Relaxed structures: P4/mmm PdHg(101) on Pna21 CdP2(110)

8 cells of PdHg(101) on 2 of CdP2(110), with [1-3-1] along [001]; the film is strained by +3.2% and −3.8% in the plane and +0.8% along its normal. The learned potential PET-MAD placed the film on the substrate, for up to three pairs of terminations. DFT then relaxed up to 6 Å on each side of the interface, with the rest of the substrate held and the rest of the film rigid, and the same atoms of each slab alone.

The interface (32 Cd, 40 Hg, 64 P and 40 Pd atoms), relaxed in r2SCAN+rVV10:
176
Lattice="10.3401 0 0 0 11.2949 0 0 0 43.2" pbc="T T F"
P 0.976 3.794 7.346
P 6.146 3.794 7.346
Cd 5.105 5.993 7.322
Cd 10.275 5.993 7.322
P 3.221 9.581 7.282
P 8.391 9.581 7.282
P 4.309 2.544 7.556
P 9.479 2.544 7.556
Cd 4.967 0.154 7.805
Cd 10.137 0.154 7.805
P 4.224 8.005 8.356
P 9.394 8.005 8.356
P 1.794 10.247 8.856
P 6.965 10.247 8.856
P 1.817 4.218 9.341
P 6.987 4.218 9.341
P 3.459 2.763 9.537
P 8.629 2.763 9.537
P 0.753 8.547 9.679
P 5.923 8.547 9.679
Cd 2.494 6.636 9.779
Cd 7.664 6.636 9.779
Cd 2.604 0.572 10.655
Cd 7.775 0.572 10.655
Cd 0.042 3.711 11.161
Cd 5.212 3.711 11.161
Cd 0.003 8.829 12.121
Cd 5.173 8.829 12.121
P 0.772 1.453 12.244
P 5.942 1.453 12.244
P 3.357 6.992 12.184
P 8.527 6.992 12.184
P 4.375 11.218 12.445
P 9.545 11.218 12.445
P 4.375 5.267 13.003
P 9.545 5.267 13.003
P 1.79 7.653 13.579
P 6.96 7.653 13.579
P 1.79 1.702 14.137
P 6.96 1.702 14.137
P 3.357 0.171 14.338
P 8.527 0.171 14.338
P 0.772 5.928 14.397
P 5.942 5.928 14.397
Cd 2.588 4.091 14.46
Cd 7.758 4.091 14.46
Cd 2.588 9.221 15.411
Cd 7.758 9.221 15.411
Cd 0.003 1.115 15.915
Cd 5.173 1.115 15.915
P 3.357 4.408 16.929
P 8.527 4.408 16.929
Cd 0.003 6.245 16.866
Cd 5.173 6.245 16.866
P 0.772 10.164 16.988
P 5.942 10.164 16.988
P 4.375 8.634 17.189
P 9.545 8.634 17.189
P 4.375 2.683 17.747
P 9.545 2.683 17.747
P 1.79 5.069 18.324
P 6.96 5.069 18.324
P 1.79 10.413 18.881
P 6.96 10.413 18.881
P 0.772 3.344 19.142
P 5.942 3.344 19.142
P 3.357 8.882 19.082
P 8.527 8.882 19.082
Cd 2.588 1.507 19.205
Cd 7.758 1.507 19.205
Cd 2.639 6.61 20.146
Cd 7.687 6.662 20.192
Cd 10.337 9.846 20.636
Cd 5.202 9.762 20.658
P 3.367 1.849 21.649
Cd 10.332 3.572 21.584
Cd 5.186 3.679 21.627
P 0.804 7.619 21.629
P 8.535 1.698 21.684
P 5.858 7.538 21.816
P 9.574 6.096 21.909
P 4.303 6.001 21.989
P 4.552 0.202 22.407
P 9.58 0.006 22.563
P 6.99 2.5 23.043
P 1.839 2.402 23.126
P 1.786 7.966 23.516
Cd 2.845 10.219 23.702
P 8.58 6.451 23.82
P 6.766 7.752 23.822
P 3.249 6.374 23.918
Cd 7.803 10.098 23.92
P 0.862 0.666 24
P 5.918 0.847 24.006
Cd 1.168 4.757 24.161
Cd 8.577 3.912 24.392
Pd 5.004 7.096 25.333
Pd 4.891 1.341 26.096
Hg 4.946 4.165 26.137
Hg 9.927 7.125 26.108
Pd 2.092 0.026 26.176
Hg 9.9 1.567 26.171
Hg 2.371 2.825 26.238
Hg 4.704 9.859 26.23
Pd 2.652 5.701 26.263
Hg 2.109 8.516 26.339
Pd 7.295 8.498 26.285
Pd 9.877 9.929 26.349
Hg 7.408 0.026 26.457
Pd 7.399 2.817 26.538
Pd 10.22 4.274 26.477
Hg 7.294 5.717 26.467
Hg 3.298 1.118 28.574
Hg 3.361 6.811 28.648
Hg 5.86 8.164 28.625
Pd 8.526 1.163 28.714
Pd 0.774 2.543 28.676
Hg 5.826 2.508 28.709
Pd 3.319 3.961 28.673
Hg 8.527 3.997 28.726
Pd 5.872 5.324 28.749
Hg 0.808 5.456 28.681
Pd 8.531 6.787 28.684
Pd 0.669 8.232 28.653
Pd 3.275 9.606 28.688
Hg 8.439 9.598 28.694
Pd 5.851 10.968 28.716
Hg 0.696 11.06 28.652
Pd 1.747 0.937 31.035
Hg 6.917 0.937 31.035
Pd 4.332 2.349 31.035
Hg 9.502 2.349 31.035
Hg 1.747 3.761 31.035
Pd 6.917 3.761 31.035
Hg 4.332 5.173 31.035
Pd 9.502 5.173 31.035
Pd 1.747 6.585 31.035
Hg 6.917 6.585 31.035
Pd 4.332 7.997 31.035
Hg 9.502 7.997 31.035
Hg 1.747 9.408 31.035
Pd 6.917 9.408 31.035
Hg 4.332 10.82 31.035
Pd 9.502 10.82 31.035
Hg 0.224 0.672 33.379
Pd 5.37 0.696 33.397
Hg 2.809 2.084 33.379
Pd 7.955 2.108 33.397
Pd 0.2 3.52 33.397
Hg 5.394 3.496 33.379
Pd 2.785 4.932 33.397
Hg 7.979 4.908 33.379
Hg 0.224 6.32 33.379
Pd 5.37 6.344 33.397
Hg 2.809 7.732 33.379
Pd 7.955 7.756 33.397
Hg 5.394 9.143 33.379
Pd 0.2 9.168 33.397
Pd 2.785 10.579 33.397
Hg 7.979 10.555 33.379
Pd 9.005 0.444 35.654
Pd 1.25 1.856 35.654
Pd 3.835 3.268 35.654
Pd 6.42 4.68 35.654
Pd 9.005 6.092 35.654
Pd 1.25 7.504 35.654
Pd 3.835 8.916 35.654
Pd 6.42 10.328 35.654
Hg 3.866 0.418 35.921
Hg 6.451 1.83 35.921
Hg 9.036 3.242 35.921
Hg 1.281 4.654 35.921
Hg 3.866 6.066 35.921
Hg 6.451 7.477 35.921
Hg 9.036 8.889 35.921
Hg 1.281 10.301 35.921

The strained slab of P4/mmm PdHg(101) alone (40 Hg and 40 Pd atoms), relaxed in r2SCAN+rVV10:
80
Lattice="10.3401 0 0 0 11.2949 0 0 0 23.04" pbc="T T F"
Hg 10.065 1.289 6.671
Hg 2.31 2.7 6.671
Hg 4.895 4.111 6.671
Hg 7.48 5.523 6.67
Hg 10.065 6.936 6.671
Hg 2.31 8.347 6.67
Hg 4.896 9.759 6.671
Hg 7.481 11.171 6.671
Pd 4.931 1.264 6.938
Pd 7.515 2.676 6.938
Pd 10.101 4.088 6.938
Pd 2.346 5.5 6.938
Pd 4.931 6.911 6.938
Pd 7.516 8.323 6.938
Pd 10.101 9.736 6.938
Pd 2.346 11.147 6.938
Hg 3.349 1.081 9.187
Pd 8.546 1.061 9.165
Pd 0.791 2.473 9.165
Hg 5.934 2.493 9.187
Pd 3.376 3.885 9.165
Hg 8.519 3.904 9.186
Hg 0.764 5.316 9.187
Pd 5.961 5.297 9.165
Hg 3.349 6.728 9.186
Pd 8.546 6.708 9.165
Pd 0.791 8.12 9.165
Hg 5.934 8.14 9.187
Pd 3.376 9.533 9.165
Hg 8.519 9.551 9.187
Pd 5.961 10.945 9.165
Hg 0.764 10.964 9.186
Pd 1.819 0.831 11.52
Hg 6.989 0.831 11.52
Pd 4.404 2.243 11.52
Hg 9.574 2.243 11.52
Hg 1.819 3.655 11.52
Pd 6.989 3.655 11.52
Hg 4.404 5.067 11.52
Pd 9.574 5.067 11.52
Pd 1.819 6.479 11.52
Hg 6.989 6.479 11.52
Pd 4.404 7.89 11.52
Hg 9.574 7.89 11.52
Hg 1.819 9.302 11.52
Pd 6.989 9.302 11.52
Hg 4.404 10.714 11.52
Pd 9.574 10.714 11.52
Hg 0.296 0.566 13.864
Pd 5.442 0.59 13.882
Hg 2.881 1.978 13.864
Pd 8.027 2.002 13.882
Pd 0.272 3.414 13.882
Hg 5.466 3.39 13.864
Pd 2.857 4.826 13.882
Hg 8.051 4.802 13.864
Hg 0.296 6.214 13.864
Pd 5.442 6.238 13.882
Hg 2.881 7.626 13.864
Pd 8.027 7.65 13.882
Hg 5.466 9.037 13.864
Pd 0.272 9.062 13.882
Hg 8.051 10.449 13.864
Pd 2.857 10.473 13.882
Pd 9.077 0.338 16.14
Pd 1.322 1.75 16.14
Pd 3.907 3.162 16.14
Pd 6.492 4.574 16.14
Pd 9.077 5.986 16.14
Pd 1.322 7.398 16.14
Pd 3.907 8.809 16.14
Pd 6.492 10.221 16.14
Hg 3.938 0.312 16.406
Hg 6.523 1.724 16.406
Hg 9.108 3.136 16.406
Hg 1.353 4.548 16.406
Hg 3.938 5.959 16.406
Hg 6.523 7.371 16.406
Hg 9.108 8.783 16.406
Hg 1.353 10.195 16.406
